Relaxed structures from a DFT study of the reaction Ge-H* + Hf(NMe2)4 → Ge-Hf(NMe2)3* + HNMe2 (ligand exchange on a hydrogen-ended surface) on Ge(111), with one H on each top Ge atom

They can include metastable forms and reference structures, such as a clean host or a free molecule. Learned potentials proposed many of the starting structures, and made any amorphous part.

A slab (Ge54H18), relaxed in r2SCAN+rVV10 with the first 27 atoms held:
72
Lattice="11.9997 0 0 -5.9999 10.3921 0 0 0 30" pbc="T T F"
H 0 0 6
H 4 0 6
H 8 0 6
H -2 3.464 6
H 2 3.464 6
H 6 3.464 6
H -4 6.928 6
H 0 6.928 6
H 4 6.928 6
Ge 0 0 7.541
Ge 4 0 7.541
Ge 8 0 7.541
Ge -2 3.464 7.541
Ge 2 3.464 7.541
Ge 6 3.464 7.541
Ge -4 6.928 7.541
Ge 0 6.928 7.541
Ge 4 6.928 7.541
Ge 0 2.309 8.358
Ge 4 2.309 8.358
Ge 8 2.309 8.358
Ge -2 5.773 8.358
Ge 2 5.773 8.358
Ge 6 5.773 8.358
Ge -4 9.237 8.358
Ge 0 9.237 8.358
Ge 4 9.237 8.358
Ge 0.004 2.307 10.793
Ge 4.003 2.309 10.795
Ge 8.001 2.307 10.793
Ge -1.997 5.77 10.794
Ge 2.004 5.773 10.793
Ge 6.005 5.77 10.794
Ge -3.999 9.236 10.793
Ge 0.005 9.235 10.794
Ge 4.003 9.235 10.795
Ge 2.005 1.153 11.612
Ge 6.004 1.152 11.61
Ge 10.004 1.153 11.609
Ge 0.006 4.616 11.611
Ge 4.004 4.618 11.61
Ge 8.005 4.616 11.613
Ge -1.995 8.08 11.609
Ge 2.005 8.08 11.615
Ge 6.004 8.078 11.613
Ge 6.004 1.15 14.049
Ge 10.005 1.151 14.049
Ge -1.993 8.078 14.049
Ge 2.008 1.152 14.052
Ge 0.007 4.613 14.05
Ge 4.007 4.618 14.051
Ge 8.006 4.614 14.052
Ge 2.007 8.079 14.055
Ge 6.006 8.079 14.051
Ge -1.991 3.459 14.835
Ge 2.009 3.461 14.835
Ge 6.007 3.458 14.832
Ge -3.992 6.924 14.836
Ge 0.007 6.922 14.834
Ge 4.007 6.924 14.834
Ge -5.992 10.389 14.83
Ge -1.993 10.386 14.837
Ge 2.006 10.389 14.832
H -1.988 3.457 16.378
H 2.01 3.46 16.377
H 6.01 3.458 16.374
H -3.988 6.923 16.377
H 0.008 6.92 16.375
H 4.014 6.923 16.377
H -5.988 10.389 16.372
H -1.988 10.381 16.379
H 2.002 10.39 16.374

A slab (C8Ge54H42HfN4), relaxed in r2SCAN+rVV10 with the first 27 atoms held:
109
Lattice="11.9997 0 0 -5.9999 10.3921 0 0 0 30" pbc="T T F"
H 0 0 6
H 4 0 6
H 8 0 6
H -2 3.464 6
H 2 3.464 6
H 6 3.464 6
H -4 6.928 6
H 0 6.928 6
H 4 6.928 6
Ge 0 0 7.541
Ge 4 0 7.541
Ge 8 0 7.541
Ge -2 3.464 7.541
Ge 2 3.464 7.541
Ge 6 3.464 7.541
Ge -4 6.928 7.541
Ge 0 6.928 7.541
Ge 4 6.928 7.541
Ge 0 2.309 8.358
Ge 4 2.309 8.358
Ge 8 2.309 8.358
Ge -2 5.773 8.358
Ge 2 5.773 8.358
Ge 6 5.773 8.358
Ge -4 9.237 8.358
Ge 0 9.237 8.358
Ge 4 9.237 8.358
Ge -0.004 2.307 10.792
Ge 4.002 2.307 10.791
Ge 8.003 2.31 10.794
Ge -1.997 5.771 10.8
Ge 1.997 5.769 10.795
Ge 6.004 5.777 10.792
Ge -3.994 9.231 10.796
Ge 0.004 9.23 10.792
Ge 4.002 9.235 10.799
Ge 6.006 1.147 11.595
Ge 1.998 1.151 11.595
Ge 10.001 1.152 11.621
Ge 0.001 4.609 11.622
Ge 4.006 4.619 11.596
Ge 7.999 4.62 11.615
Ge -1.99 8.08 11.624
Ge 2.005 8.076 11.619
Ge 6.005 8.083 11.621
Ge 6.005 1.145 14.027
Ge 2 1.152 14.027
Ge 4.01 4.617 14.028
Ge 9.997 1.154 14.066
Ge 0.001 4.602 14.066
Ge 7.997 4.62 14.057
Ge -1.98 8.08 14.07
Ge 2.005 8.069 14.064
Ge 6.012 8.083 14.066
Ge 0.007 0.004 14.841
Ge 4 0.012 14.816
Ge 5.996 3.446 14.813
Ge 2.025 3.455 14.815
Ge 9.988 3.464 14.848
Ge -3.981 6.93 14.844
Ge 4.013 6.917 14.838
Ge 1.997 10.382 14.838
Ge 0.014 6.904 14.856
H 0.028 0.01 16.385
H 3.979 0.093 16.353
H 2.106 3.436 16.352
H 5.951 3.391 16.351
H 9.934 3.505 16.387
H 0.015 6.842 16.396
H -3.932 6.935 16.384
H 4.01 6.898 16.382
H 1.983 10.39 16.382
H -0.046 3.107 17.382
H 6.593 5.523 17.437
H -0.602 8.786 17.409
H -2.296 8.37 17.697
H 0.507 4.71 17.886
H 7.576 4.173 18.018
C 0.056 3.782 18.246
C -1.333 8.53 18.191
C 7.064 5.086 18.332
H 6.982 7.793 18.424
H 9.885 2.165 18.465
H 1.152 7.664 18.731
H -1.425 9.418 18.838
H 0.764 3.3 18.94
N -1.217 4.044 18.867
N 7.995 6.003 18.941
N -0.931 7.355 18.925
H 6.25 4.805 19.017
C 10.13 2.827 19.31
C 7.376 7.262 19.304
Hf -2.073 5.77 19.512
C 0.386 7.513 19.508
H 9.192 3.054 19.831
H -3.894 7.929 19.783
H -1.24 2.255 20.008
H 6.544 7.124 20.01
H 0.673 6.623 20.078
H 0.436 8.373 20.193
H -0.16 4.631 21.53
N -2.011 5.628 21.55
H 8.146 6.553 21.954
C -0.884 5.039 22.242
C -3.004 6.115 22.482
H -1.197 4.214 22.9
H -0.358 5.773 22.872
H 8.607 5.307 23.121
H -2.593 6.886 23.153

A slab (C8Ge54H42HfN4), relaxed in r2SCAN+rVV10 with the first 27 atoms held:
109
Lattice="11.9997 0 0 -5.9999 10.3921 0 0 0 30" pbc="T T F"
H 0 0 6
H 4 0 6
H 8 0 6
H -2 3.464 6
H 2 3.464 6
H 6 3.464 6
H -4 6.928 6
H 0 6.928 6
H 4 6.928 6
Ge 0 0 7.541
Ge 4 0 7.541
Ge 8 0 7.541
Ge -2 3.464 7.541
Ge 2 3.464 7.541
Ge 6 3.464 7.541
Ge -4 6.928 7.541
Ge 0 6.928 7.541
Ge 4 6.928 7.541
Ge 0 2.309 8.358
Ge 4 2.309 8.358
Ge 8 2.309 8.358
Ge -2 5.773 8.358
Ge 2 5.773 8.358
Ge 6 5.773 8.358
Ge -4 9.237 8.358
Ge 0 9.237 8.358
Ge 4 9.237 8.358
Ge 0.004 2.312 10.797
Ge 4.004 2.308 10.797
Ge 8.003 2.307 10.794
Ge -1.994 5.774 10.795
Ge 1.997 5.765 10.791
Ge 6 5.774 10.795
Ge -4 9.237 10.798
Ge -0.001 9.246 10.789
Ge 4.012 9.235 10.789
Ge 10.006 1.15 11.604
Ge 2.004 1.154 11.617
Ge 6.005 1.158 11.627
Ge 0 4.617 11.634
Ge 4.001 4.617 11.611
Ge 8.005 4.618 11.599
Ge -1.994 8.085 11.606
Ge 2.004 8.082 11.565
Ge 6.007 8.078 11.631
Ge 10.009 1.146 14.04
Ge 8.009 4.619 14.032
Ge -1.989 8.087 14.044
Ge 2.004 8.082 13.982
Ge 2.006 1.153 14.06
Ge 6.012 1.163 14.077
Ge -0.007 4.616 14.087
Ge 4 4.618 14.05
Ge 6.012 8.07 14.083
Ge 4.009 -0.001 14.843
Ge 9.984 3.445 14.842
Ge 2.006 3.461 14.848
Ge 6.011 3.484 14.837
Ge -3.969 6.915 14.842
Ge 0.023 6.947 14.814
Ge 3.978 6.932 14.813
Ge -5.993 10.388 14.843
Ge 2.018 10.367 14.81
H 3.871 6.948 16.348
H 2.054 10.283 16.347
H 0 0.015 16.387
H 9.898 3.407 16.38
H 2.027 3.455 16.392
H 6.04 3.542 16.377
H -3.905 6.869 16.381
H 0.089 7.03 16.35
H -1.997 10.378 16.387
H -0.759 4.986 17.344
H 6.087 7.318 17.352
H 6.472 1.515 17.451
H 5.542 5.678 17.72
H -1.908 6.248 17.813
H 8.133 1.696 18.033
C -1.311 5.416 18.194
C 5.925 6.599 18.169
C 7.086 1.718 18.343
H -0.938 2.74 18.442
H 4.707 3.019 18.403
H -4.009 8.265 18.632
N -2.153 4.434 18.829
H 5.134 7.022 18.809
N 6.76 2.993 18.934
H -0.554 5.823 18.885
N 7.143 6.346 18.9
H 6.917 0.885 19.043
C 5.358 3.096 19.288
C -1.399 3.281 19.282
C -4.29 7.566 19.436
Hf 7.927 4.557 19.485
H 9.952 2.574 19.813
H 5.144 4.063 19.762
H 5.052 2.31 19.994
H -0.592 3.566 19.975
H -3.384 7.356 20.016
H 7.006 8.092 20.1
N 8.107 4.528 21.521
H -2.143 5.694 21.474
H 6.443 3.319 21.948
C -2.828 5.239 22.196
C 7.235 3.865 22.465
H -2.231 4.565 22.831
H -3.211 6.041 22.845
H 7.786 3.141 23.085
H 6.757 4.579 23.154

A slab (C8Ge54H42HfN4), relaxed in r2SCAN+rVV10 with the first 27 atoms held:
109
Lattice="11.9997 0 0 -5.9999 10.3921 0 0 0 30" pbc="T T F"
H 0 0 6
H 4 0 6
H 8 0 6
H -2 3.464 6
H 2 3.464 6
H 6 3.464 6
H -4 6.928 6
H 0 6.928 6
H 4 6.928 6
Ge 0 0 7.541
Ge 4 0 7.541
Ge 8 0 7.541
Ge -2 3.464 7.541
Ge 2 3.464 7.541
Ge 6 3.464 7.541
Ge -4 6.928 7.541
Ge 0 6.928 7.541
Ge 4 6.928 7.541
Ge 0 2.309 8.358
Ge 4 2.309 8.358
Ge 8 2.309 8.358
Ge -2 5.773 8.358
Ge 2 5.773 8.358
Ge 6 5.773 8.358
Ge -4 9.237 8.358
Ge 0 9.237 8.358
Ge 4 9.237 8.358
Ge 0.002 2.309 10.792
Ge 4.003 2.307 10.791
Ge 8 2.313 10.793
Ge -1.999 5.774 10.799
Ge 2 5.769 10.792
Ge 6.004 5.774 10.798
Ge -3.996 9.232 10.799
Ge -0.002 9.234 10.793
Ge 4.009 9.233 10.789
Ge 2.004 1.152 11.604
Ge 6.004 1.15 11.604
Ge 10.001 1.15 11.593
Ge 0.001 4.615 11.617
Ge 4.003 4.615 11.605
Ge 8.004 4.619 11.625
Ge -1.996 8.08 11.633
Ge 2.007 8.083 11.588
Ge 6.006 8.079 11.628
Ge 6.006 1.148 14.041
Ge 10 1.147 14.023
Ge 2.005 1.152 14.041
Ge 4.002 4.612 14.041
Ge 2.011 8.081 14.016
Ge 0.004 4.612 14.06
Ge 8.006 4.618 14.072
Ge -1.99 8.077 14.085
Ge 6.006 8.078 14.077
Ge 0.001 0.01 14.822
Ge 4.006 0.007 14.837
Ge 10.005 3.441 14.831
Ge 2.008 3.456 14.832
Ge 6 3.453 14.826
Ge 0.034 6.925 14.826
Ge 3.993 6.918 14.824
Ge 2.009 10.382 14.818
Ge -3.994 6.924 14.873
H -0.009 0.06 16.361
H 4.006 0.051 16.378
H 5.978 3.429 16.366
H 10.008 3.377 16.37
H 2.018 3.45 16.375
H 0.13 6.934 16.361
H 3.933 6.897 16.363
H 7.995 6.928 16.419
H 2.018 10.373 16.361
H -1.832 5.622 17.245
H -1.922 8.113 17.298
H 5.779 8.307 17.397
H 7.199 5.138 18.034
C -1.702 5.651 18.341
H 5.426 6.873 18.372
C -1.792 8.043 18.39
C 5.599 7.951 18.425
H -0.617 5.638 18.53
H -4.799 10.142 18.466
H -0.713 8.134 18.593
H 7.356 3.504 18.682
H 5.773 4.31 18.676
C 6.851 4.471 18.836
H -2.127 4.732 18.752
H 4.661 8.419 18.764
H -2.287 8.914 18.832
N -2.334 6.811 18.918
N 6.703 8.255 19.304
C -5.085 9.682 19.426
H 6.006 10.198 19.772
N 7.136 5.033 20.14
Hf 7.995 6.869 20.079
H -4.292 9.895 20.148
H 7.227 3.195 21.177
H 5.637 3.974 21.188
C 6.719 4.17 21.219
H -1.381 7.734 21.721
N -3.452 7.528 21.914
H 6.953 4.626 22.183
H 6.5 7.481 22.405
C -2.168 7.9 22.459
H -2.143 8.96 22.753
C 7.464 7.754 22.85
H -4.606 8.811 23.149
H -1.92 7.311 23.355
H 7.583 7.158 23.767

A slab (C8Ge54H42HfN4), relaxed in r2SCAN+rVV10 with the first 27 atoms held:
109
Lattice="11.9997 0 0 -5.9999 10.3921 0 0 0 30" pbc="T T F"
H 0 0 6
H 4 0 6
H 8 0 6
H -2 3.464 6
H 2 3.464 6
H 6 3.464 6
H -4 6.928 6
H 0 6.928 6
H 4 6.928 6
Ge 0 0 7.541
Ge 4 0 7.541
Ge 8 0 7.541
Ge -2 3.464 7.541
Ge 2 3.464 7.541
Ge 6 3.464 7.541
Ge -4 6.928 7.541
Ge 0 6.928 7.541
Ge 4 6.928 7.541
Ge 0 2.309 8.358
Ge 4 2.309 8.358
Ge 8 2.309 8.358
Ge -2 5.773 8.358
Ge 2 5.773 8.358
Ge 6 5.773 8.358
Ge -4 9.237 8.358
Ge 0 9.237 8.358
Ge 4 9.237 8.358
Ge 0.013 2.306 10.792
Ge 3.999 2.308 10.798
Ge 7.999 2.316 10.79
Ge -1.998 5.769 10.796
Ge 2.003 5.774 10.798
Ge 6.004 5.769 10.798
Ge -4 9.238 10.795
Ge 0.004 9.236 10.795
Ge 3.997 9.228 10.79
Ge 2.007 1.149 11.633
Ge 6.005 1.156 11.604
Ge 10.004 1.151 11.567
Ge 0.006 4.613 11.61
Ge 4.003 4.616 11.617
Ge 8.006 4.62 11.631
Ge -1.997 8.08 11.601
Ge 2 8.079 11.629
Ge 6 8.079 11.607
Ge 10.007 1.149 13.985
Ge 6.011 1.157 14.04
Ge -1.997 8.081 14.034
Ge 5.998 8.079 14.044
Ge 2.013 1.139 14.086
Ge 0.008 4.609 14.05
Ge 4.005 4.614 14.06
Ge 8.012 4.626 14.083
Ge 1.995 8.079 14.079
Ge 8.022 0.016 14.811
Ge 10.016 3.433 14.814
Ge 2.008 3.457 14.847
Ge 6.009 3.46 14.843
Ge -3.996 6.948 14.843
Ge -0.015 6.915 14.838
Ge 4.005 6.924 14.843
Ge -1.966 10.377 14.841
Ge 5.981 10.39 14.816
H 8.079 0.09 16.348
H 10.055 3.332 16.35
H 11.884 0.007 16.353
H 5.999 3.441 16.388
H 2.005 3.473 16.391
H -0.081 6.907 16.377
H 4.024 6.921 16.388
H -3.99 7.018 16.383
H -1.891 10.322 16.38
H 2.067 0.243 17.37
H 8.614 5.048 17.396
H 1.449 8.303 17.414
H -1.688 5.438 17.688
H -4.453 9.026 17.892
H 0.492 9.648 18.047
C -2.651 5.282 18.182
C -4.025 9.969 18.241
C 0.993 8.717 18.326
H 1.042 6.005 18.353
H 4.096 1.252 18.458
H 6.873 6.184 18.739
H 9.431 4.384 18.815
H 1.253 0.052 18.925
N -3.038 6.451 18.934
N 0.056 7.796 18.918
N -2.748 9.744 18.873
H 1.818 8.964 19.012
C 0.665 6.523 19.248
C 3.868 0.59 19.308
C 7.644 6.301 19.517
Hf -1.873 8.023 19.507
H -0.062 5.853 19.725
H 4.81 0.396 19.835
H 1.51 6.638 19.944
H 3.218 1.15 19.997
H 7.376 7.18 20.112
H 7.582 5.423 20.178
N -1.899 8.175 21.546
H -3.781 9.113 21.564
H -0.012 7.328 21.907
C -3.028 8.732 22.26
C -0.869 7.727 22.455
H -3.517 7.987 22.908
H -2.725 9.572 22.905
H -1.231 6.938 23.132
H -0.501 8.55 23.088

A slab (C6Ge54H35HfN3), relaxed in r2SCAN+rVV10 with the first 27 atoms held:
99
Lattice="11.9997 0 0 -5.9999 10.3921 0 0 0 30" pbc="T T F"
H 0 0 6
H 4 0 6
H 8 0 6
H -2 3.464 6
H 2 3.464 6
H 6 3.464 6
H -4 6.928 6
H 0 6.928 6
H 4 6.928 6
Ge 0 0 7.541
Ge 4 0 7.541
Ge 8 0 7.541
Ge -2 3.464 7.541
Ge 2 3.464 7.541
Ge 6 3.464 7.541
Ge -4 6.928 7.541
Ge 0 6.928 7.541
Ge 4 6.928 7.541
Ge 0 2.309 8.358
Ge 4 2.309 8.358
Ge 8 2.309 8.358
Ge -2 5.773 8.358
Ge 2 5.773 8.358
Ge 6 5.773 8.358
Ge -4 9.237 8.358
Ge 0 9.237 8.358
Ge 4 9.237 8.358
Ge 0 2.307 10.787
Ge 4.004 2.306 10.787
Ge 8.005 2.32 10.798
Ge -2.004 5.779 10.799
Ge 2.002 5.774 10.787
Ge 6.012 5.772 10.799
Ge -3.999 9.227 10.798
Ge -0.009 9.232 10.798
Ge 4.012 9.226 10.798
Ge 10.001 1.146 11.596
Ge 2.003 1.151 11.588
Ge 6.01 1.153 11.596
Ge 0.003 4.617 11.59
Ge 4.005 4.616 11.588
Ge 8.009 4.625 11.65
Ge -2.005 8.079 11.648
Ge 2 8.084 11.598
Ge 6.011 8.072 11.645
Ge 10.012 1.14 14.031
Ge 2.005 1.154 14.019
Ge 6.01 1.161 14.03
Ge 0.008 4.612 14.022
Ge 4.003 4.613 14.019
Ge 1.995 8.076 14.034
Ge 8.014 4.679 14.109
Ge 6.06 8.039 14.103
Ge -2.053 8.054 14.108
Ge 4.008 0.009 14.802
Ge -1.983 3.45 14.806
Ge 2.008 3.459 14.804
Ge 6.006 3.472 14.81
Ge -0.004 6.915 14.813
Ge 3.998 6.918 14.8
Ge -5.981 10.38 14.808
Ge 2.007 10.387 14.815
Ge -3.991 6.923 15.126
H 0.043 0.074 16.35
H 3.995 0.121 16.344
H -1.874 3.403 16.348
H 3.916 6.849 16.341
H 5.919 3.447 16.352
H 2.015 3.454 16.35
H 0.055 6.845 16.356
H 2.008 10.387 16.363
H 7.585 3.328 17.758
H 8.939 4.445 17.825
H 5.368 7.359 17.843
H -0.643 8.322 17.787
H -2.277 8.965 17.796
H 5.086 9.09 17.757
Hf -3.999 6.926 17.927
C 8.037 4.123 18.363
C -1.572 8.348 18.37
C 5.551 8.306 18.369
N 6.976 8.534 18.546
H 0.879 0.245 18.587
N 7.123 5.238 18.556
N -2.11 7.016 18.589
H 5.367 4.08 18.651
H -0.26 6.018 18.743
C 5.912 4.836 19.233
C -4.751 9.797 19.191
H 8.361 3.689 19.319
C -1.188 6.169 19.311
H 5.021 8.259 19.331
H -1.371 8.869 19.317
H -3.68 9.932 19.344
H 5.252 5.689 19.386
H -1.632 5.192 19.507
H 6.136 4.398 20.215
H -5.244 9.854 20.171
H -0.915 6.619 20.275

A slab (C6Ge54H35HfN3), relaxed in r2SCAN+rVV10 with the first 27 atoms held:
99
Lattice="11.9997 0 0 -5.9999 10.3921 0 0 0 30" pbc="T T F"
H 0 0 6
H 4 0 6
H 8 0 6
H -2 3.464 6
H 2 3.464 6
H 6 3.464 6
H -4 6.928 6
H 0 6.928 6
H 4 6.928 6
Ge 0 0 7.541
Ge 4 0 7.541
Ge 8 0 7.541
Ge -2 3.464 7.541
Ge 2 3.464 7.541
Ge 6 3.464 7.541
Ge -4 6.928 7.541
Ge 0 6.928 7.541
Ge 4 6.928 7.541
Ge 0 2.309 8.358
Ge 4 2.309 8.358
Ge 8 2.309 8.358
Ge -2 5.773 8.358
Ge 2 5.773 8.358
Ge 6 5.773 8.358
Ge -4 9.237 8.358
Ge 0 9.237 8.358
Ge 4 9.237 8.358
Ge -0.001 2.307 10.787
Ge 4.004 2.307 10.787
Ge 7.999 2.32 10.798
Ge -2.007 5.775 10.798
Ge 2.002 5.775 10.787
Ge 6.008 5.778 10.798
Ge -3.995 9.228 10.799
Ge -0.007 9.228 10.798
Ge 4.015 9.232 10.798
Ge 6.006 1.147 11.597
Ge 2.004 1.152 11.589
Ge 9.998 1.153 11.598
Ge 0.002 4.617 11.589
Ge 4.004 4.617 11.588
Ge 8 4.626 11.647
Ge -2.003 8.074 11.648
Ge 2.007 8.085 11.598
Ge 6.014 8.078 11.646
Ge 5.998 1.143 14.032
Ge 2.004 1.156 14.02
Ge 10.001 1.161 14.033
Ge 0.008 4.615 14.019
Ge 4.001 4.614 14.018
Ge 2.016 8.078 14.033
Ge 7.999 4.68 14.106
Ge -2.049 8.044 14.107
Ge 6.066 8.049 14.105
Ge 0.006 0.004 14.8
Ge -1.991 3.472 14.81
Ge 2.006 3.461 14.804
Ge 5.997 3.455 14.8
Ge 0.015 6.92 14.802
Ge 4.016 6.916 14.81
Ge -2.006 10.385 14.811
Ge 2.006 10.388 14.816
Ge -3.993 6.923 15.126
H 0.028 0.103 16.342
H 5.901 3.418 16.342
H 0.098 6.851 16.344
H 3.966 0.08 16.353
H -1.898 3.451 16.352
H 2.008 3.463 16.35
H 3.955 6.846 16.352
H 2.007 10.387 16.364
H 8.471 3.323 17.768
H 7.093 4.411 17.826
H -1.375 7.396 17.812
H 4.656 8.323 17.769
H 6.291 8.962 17.825
H -1.115 9.132 17.786
Hf -3.997 6.922 17.929
C 7.998 4.108 18.371
C -1.561 8.321 18.375
C 5.574 8.332 18.37
H -1.316 4.15 18.647
N 8.885 5.242 18.571
H 4.252 5.992 18.641
N 6.104 6.992 18.564
N -2.985 8.524 18.581
H 3.085 0.232 18.721
C -1.894 4.868 19.245
C 5.165 6.126 19.238
H 7.678 3.665 19.325
H -1.016 8.245 19.326
H 5.356 8.828 19.326
C -3.265 9.752 19.289
H 5.602 5.144 19.418
H -1.267 5.741 19.427
H -4.335 9.864 19.463
H -2.108 4.395 20.213
H 4.866 6.549 20.207
H -2.758 9.767 20.264

A slab (C6Ge54H35HfN3), relaxed in r2SCAN+rVV10 with the first 27 atoms held:
99
Lattice="11.9997 0 0 -5.9999 10.3921 0 0 0 30" pbc="T T F"
H 0 0 6
H 4 0 6
H 8 0 6
H -2 3.464 6
H 2 3.464 6
H 6 3.464 6
H -4 6.928 6
H 0 6.928 6
H 4 6.928 6
Ge 0 0 7.541
Ge 4 0 7.541
Ge 8 0 7.541
Ge -2 3.464 7.541
Ge 2 3.464 7.541
Ge 6 3.464 7.541
Ge -4 6.928 7.541
Ge 0 6.928 7.541
Ge 4 6.928 7.541
Ge 0 2.309 8.358
Ge 4 2.309 8.358
Ge 8 2.309 8.358
Ge -2 5.773 8.358
Ge 2 5.773 8.358
Ge 6 5.773 8.358
Ge -4 9.237 8.358
Ge 0 9.237 8.358
Ge 4 9.237 8.358
Ge 0.006 2.309 10.795
Ge 3.998 2.309 10.795
Ge 7.999 2.32 10.791
Ge -2.002 5.769 10.797
Ge 2.002 5.766 10.795
Ge 6.003 5.774 10.797
Ge -3.994 9.232 10.797
Ge -0.008 9.224 10.791
Ge 4.017 9.23 10.791
Ge 2.004 1.148 11.621
Ge 6.005 1.145 11.579
Ge 9.998 1.152 11.579
Ge 0.001 4.617 11.621
Ge 4.006 4.616 11.62
Ge 7.999 4.626 11.634
Ge -2.005 8.069 11.634
Ge 2.008 8.083 11.58
Ge 6.017 8.076 11.633
Ge 6.005 1.136 14.005
Ge 9.997 1.155 14.005
Ge 2.016 8.081 14.007
Ge 2.006 1.145 14.068
Ge 0.001 4.615 14.069
Ge 4.009 4.615 14.067
Ge 7.997 4.679 14.086
Ge -2.05 8.037 14.086
Ge 6.067 8.049 14.084
Ge 6.02 3.434 14.801
Ge 2.006 3.457 14.842
Ge 9.983 3.454 14.81
Ge 0.018 6.944 14.803
Ge 4.016 6.942 14.809
Ge -1.978 10.367 14.809
Ge 2.008 10.385 14.796
Ge 5.982 10.384 14.802
Ge -3.994 6.921 15.113
H 11.903 0.05 16.344
H 6.008 3.332 16.343
H 0.113 6.981 16.345
H 2.01 10.385 16.343
H 4.088 0.011 16.352
H 9.987 3.377 16.352
H 2.009 3.455 16.39
H 3.955 6.977 16.352
H 2.413 0.124 17.761
H -1.062 4.774 17.753
H 6.333 4.842 17.821
H 4.687 5.449 17.756
H -1.365 6.502 17.826
H -4.939 9.398 17.813
Hf -3.992 6.914 17.915
C 5.603 5.462 18.36
C -1.535 5.557 18.359
C -4.041 9.718 18.361
N -2.958 5.314 18.54
N 6.107 6.813 18.545
H 9.169 3.213 18.605
H 4.225 7.755 18.609
N -3.127 8.605 18.556
H -1.366 9.756 18.626
C 8.787 4.054 19.199
C 5.144 7.665 19.204
C -1.912 9.012 19.222
H 5.392 4.968 19.319
H -1.005 5.618 19.32
H -4.373 10.15 19.316
H 7.719 3.906 19.354
H -1.254 8.159 19.387
H 5.55 8.664 19.357
H 9.281 4.016 20.18
H 4.864 7.257 20.185
H -2.13 9.467 20.198

A slab (C6Ge54H35HfN3), relaxed in r2SCAN+rVV10 with the first 27 atoms held:
99
Lattice="11.9997 0 0 -5.9999 10.3921 0 0 0 30" pbc="T T F"
H 0 0 6
H 4 0 6
H 8 0 6
H -2 3.464 6
H 2 3.464 6
H 6 3.464 6
H -4 6.928 6
H 0 6.928 6
H 4 6.928 6
Ge 0 0 7.541
Ge 4 0 7.541
Ge 8 0 7.541
Ge -2 3.464 7.541
Ge 2 3.464 7.541
Ge 6 3.464 7.541
Ge -4 6.928 7.541
Ge 0 6.928 7.541
Ge 4 6.928 7.541
Ge 0 2.309 8.358
Ge 4 2.309 8.358
Ge 8 2.309 8.358
Ge -2 5.773 8.358
Ge 2 5.773 8.358
Ge 6 5.773 8.358
Ge -4 9.237 8.358
Ge 0 9.237 8.358
Ge 4 9.237 8.358
Ge 0 2.307 10.788
Ge 4.004 2.307 10.787
Ge 7.999 2.32 10.798
Ge -2.006 5.775 10.798
Ge 2.002 5.775 10.787
Ge 6.008 5.779 10.798
Ge -3.994 9.228 10.799
Ge -0.007 9.227 10.798
Ge 4.015 9.232 10.798
Ge 6.006 1.147 11.596
Ge 2.004 1.152 11.59
Ge 9.998 1.153 11.597
Ge 0.002 4.617 11.591
Ge 4.004 4.618 11.589
Ge 8 4.626 11.646
Ge -2.002 8.073 11.649
Ge 2.008 8.086 11.597
Ge 6.014 8.079 11.647
Ge 5.999 1.142 14.031
Ge 2.005 1.157 14.022
Ge 10.002 1.162 14.032
Ge 0.008 4.616 14.022
Ge 4.001 4.614 14.019
Ge 2.018 8.079 14.032
Ge 7.998 4.68 14.103
Ge -2.047 8.042 14.108
Ge 6.067 8.052 14.106
Ge 0.006 0.007 14.801
Ge -1.993 3.473 14.811
Ge 2.006 3.462 14.808
Ge 5.997 3.454 14.798
Ge 0.018 6.921 14.804
Ge 4.019 6.917 14.81
Ge -2.005 10.383 14.811
Ge 2.007 10.389 14.815
Ge -3.992 6.922 15.126
H 0.023 0.114 16.343
H 5.901 3.416 16.34
H 0.109 6.853 16.345
H 3.973 0.075 16.353
H -1.907 3.452 16.353
H 2.009 3.464 16.354
H 3.957 6.849 16.352
H 2.009 10.388 16.363
H 8.438 3.313 17.777
H 7.074 4.418 17.825
H -1.372 7.378 17.822
H 4.667 8.352 17.758
H 6.31 8.971 17.82
H -1.108 9.114 17.79
Hf 7.999 6.917 17.926
C 7.973 4.108 18.374
C -1.558 8.306 18.38
C 5.584 8.348 18.362
N 8.873 5.232 18.569
H 4.225 6.043 18.646
N 6.098 7.002 18.556
N -2.983 8.514 18.582
H 3.092 0.223 18.713
H -1.349 4.107 18.678
C 5.147 6.151 19.233
H 7.645 3.675 19.33
C -1.916 4.847 19.257
H -1.018 8.233 19.335
H 5.369 8.846 19.318
C -3.259 9.746 19.285
H 5.564 5.158 19.399
H -1.274 5.711 19.427
H -4.328 9.862 19.46
H -2.146 4.398 20.233
H 4.869 6.572 20.209
H -2.75 9.764 20.258
